Relaxed structures: Fd-3m Ge(110) on Fddd Ag2SO4(011)

2 cells of Ge(110) on 1 of Ag2SO4(011), with [001] along [100]; the film is strained by +2.1% and +1.2% in the plane and −0.8% along its normal. The learned potential PET-MAD placed the film on the substrate, for up to three pairs of terminations. DFT then relaxed up to 6 Å on each side of the interface, with the rest of the substrate held and the rest of the film rigid, and the same atoms of each slab alone.

The interface (Ag20Ge44H4O40S10), relaxed in r2SCAN+rVV10:
118
Lattice="5.7743 0 0 0 8.098 0 0 0 56" pbc="T T F"
O 3.51 0.457 7.377
O 3.679 4.506 7.375
Ag 1.54 1.268 7.746
Ag 5.655 5.317 7.74
O 5.27 1.856 8.317
O 1.922 5.903 8.325
S 4.416 0.644 8.52
S 2.78 4.694 8.523
O 1.896 3.509 8.679
O 5.301 7.558 8.67
O 3.641 0.815 9.79
O 3.562 4.867 9.789
Ag 5.603 3.493 10.045
Ag 1.594 7.54 10.045
Ag 2.846 2.67 11.042
Ag 4.365 6.719 11.042
O 0.85 1.332 11.337
O 0.593 5.382 11.337
O 4.93 2.666 12.413
O 2.288 6.715 12.413
S 0 1.453 12.551
S 1.444 5.502 12.551
O 4.93 0.24 12.689
O 2.288 4.29 12.689
O 0.844 1.578 13.765
O 0.6 5.627 13.765
Ag 2.887 0.299 13.985
Ag 4.331 4.348 13.985
Ag 1.444 3.473 15.072
Ag 0 7.522 15.072
O 3.487 2.194 15.292
O 3.731 6.243 15.292
O 5.175 3.531 16.369
O 2.043 7.58 16.369
S 4.331 2.318 16.506
S 2.887 6.367 16.506
O 5.175 1.106 16.644
O 2.043 5.155 16.644
O 3.487 2.443 17.72
O 3.731 6.492 17.72
Ag 1.444 1.164 17.94
Ag 0 5.213 17.94
Ag 4.331 0.289 19.028
Ag 2.887 4.338 19.028
O 0.844 3.059 19.248
O 0.6 7.108 19.248
O 2.288 0.347 20.324
O 4.93 4.396 20.324
S 0 3.184 20.462
S 1.444 7.233 20.462
O 4.93 1.971 20.6
O 2.288 6.02 20.6
O 0.868 3.301 21.663
O 0.582 7.362 21.674
Ag 2.995 2.061 21.874
Ag 4.242 6.338 21.897
Ag 1.262 5.232 23.046
Ag 0.493 1.233 23.055
O 3.246 4.02 23.231
O 2.706 7.065 23.944
O 5.013 5.423 24.098
O 2.746 1.377 24.175
O 5.193 3.006 24.276
S 4.295 4.148 24.272
O 4.809 0.099 24.443
S 3.368 0.1 24.616
O 3.53 4.216 25.615
Ag 1.635 2.771 25.814
Ag 1.687 5.737 25.835
O 3.038 8.062 26.113
Ge 5.676 2.084 27.385
Ge 5.656 6.122 27.417
Ge 4.276 0.058 27.618
Ge 4.305 4.099 27.684
Ge 2.643 0.072 29.478
Ge 1.167 2.073 29.495
Ge 2.571 4.114 29.452
Ge 1.182 6.16 29.499
Ge 4.097 4.118 31.445
Ge 4.094 0.072 31.478
Ge 5.529 2.09 31.493
Ge 5.529 6.149 31.49
Ge 2.641 0.076 33.466
Ge 1.212 2.1 33.466
Ge 2.641 4.125 33.466
Ge 1.212 6.149 33.466
Ge 4.099 0.075 35.45
Ge 5.528 2.1 35.45
Ge 4.099 4.124 35.45
Ge 5.528 6.149 35.45
Ge 2.641 0.076 37.434
Ge 1.212 2.1 37.433
Ge 2.641 4.125 37.434
Ge 1.212 6.149 37.433
Ge 4.099 0.075 39.417
Ge 5.528 2.1 39.417
Ge 4.099 4.124 39.417
Ge 5.528 6.149 39.417
Ge 2.641 0.076 41.401
Ge 1.212 2.1 41.401
Ge 2.641 4.125 41.401
Ge 1.212 6.149 41.401
Ge 4.1 0.079 43.383
Ge 5.53 2.103 43.384
Ge 4.1 4.128 43.383
Ge 5.53 6.152 43.384
Ge 2.639 0.08 45.366
Ge 1.219 2.105 45.364
Ge 2.639 4.129 45.366
Ge 1.219 6.154 45.364
Ge 4.132 0.085 47.298
Ge 5.504 2.11 47.299
Ge 4.132 4.134 47.298
Ge 5.504 6.159 47.299
H 3.272 0.084 48.577
H 0.593 2.105 48.575
H 3.272 4.133 48.577
H 0.593 6.154 48.575

The strained slab of Fd-3m Ge(110) alone (Ge44H4), relaxed in r2SCAN+rVV10:
48
Lattice="5.7743 0 0 0 8.098 0 0 0 34.56" pbc="T T F"
Ge 3.968 0.106 6.628
Ge 3.968 4.155 6.628
Ge 5.184 2.131 7.382
Ge 5.183 6.18 7.384
Ge 2.743 0.105 8.837
Ge 2.743 4.155 8.837
Ge 1.317 2.13 8.867
Ge 1.317 6.179 8.869
Ge 4.152 0.104 10.857
Ge 5.588 2.128 10.866
Ge 4.152 4.153 10.857
Ge 5.587 6.178 10.867
Ge 2.708 0.102 12.857
Ge 1.28 2.126 12.856
Ge 2.708 4.151 12.857
Ge 1.28 6.175 12.856
Ge 4.167 0.102 14.84
Ge 5.596 2.127 14.84
Ge 4.167 4.151 14.84
Ge 5.596 6.176 14.84
Ge 2.708 0.102 16.824
Ge 1.28 2.126 16.824
Ge 2.708 4.151 16.824
Ge 1.28 6.175 16.824
Ge 4.167 0.102 18.808
Ge 5.596 2.127 18.808
Ge 4.167 4.151 18.808
Ge 5.596 6.176 18.808
Ge 2.708 0.102 20.792
Ge 1.28 2.126 20.792
Ge 2.708 4.151 20.792
Ge 1.28 6.175 20.792
Ge 4.167 0.105 22.774
Ge 5.597 2.129 22.775
Ge 4.167 4.154 22.774
Ge 5.597 6.178 22.775
Ge 2.707 0.107 24.756
Ge 1.286 2.131 24.754
Ge 2.707 4.156 24.756
Ge 1.286 6.18 24.754
Ge 4.199 0.112 26.689
Ge 5.572 2.137 26.69
Ge 4.199 4.161 26.689
Ge 5.572 6.186 26.69
H 3.339 0.11 27.968
H 0.661 2.132 27.966
H 3.339 4.159 27.968
H 0.661 6.181 27.966
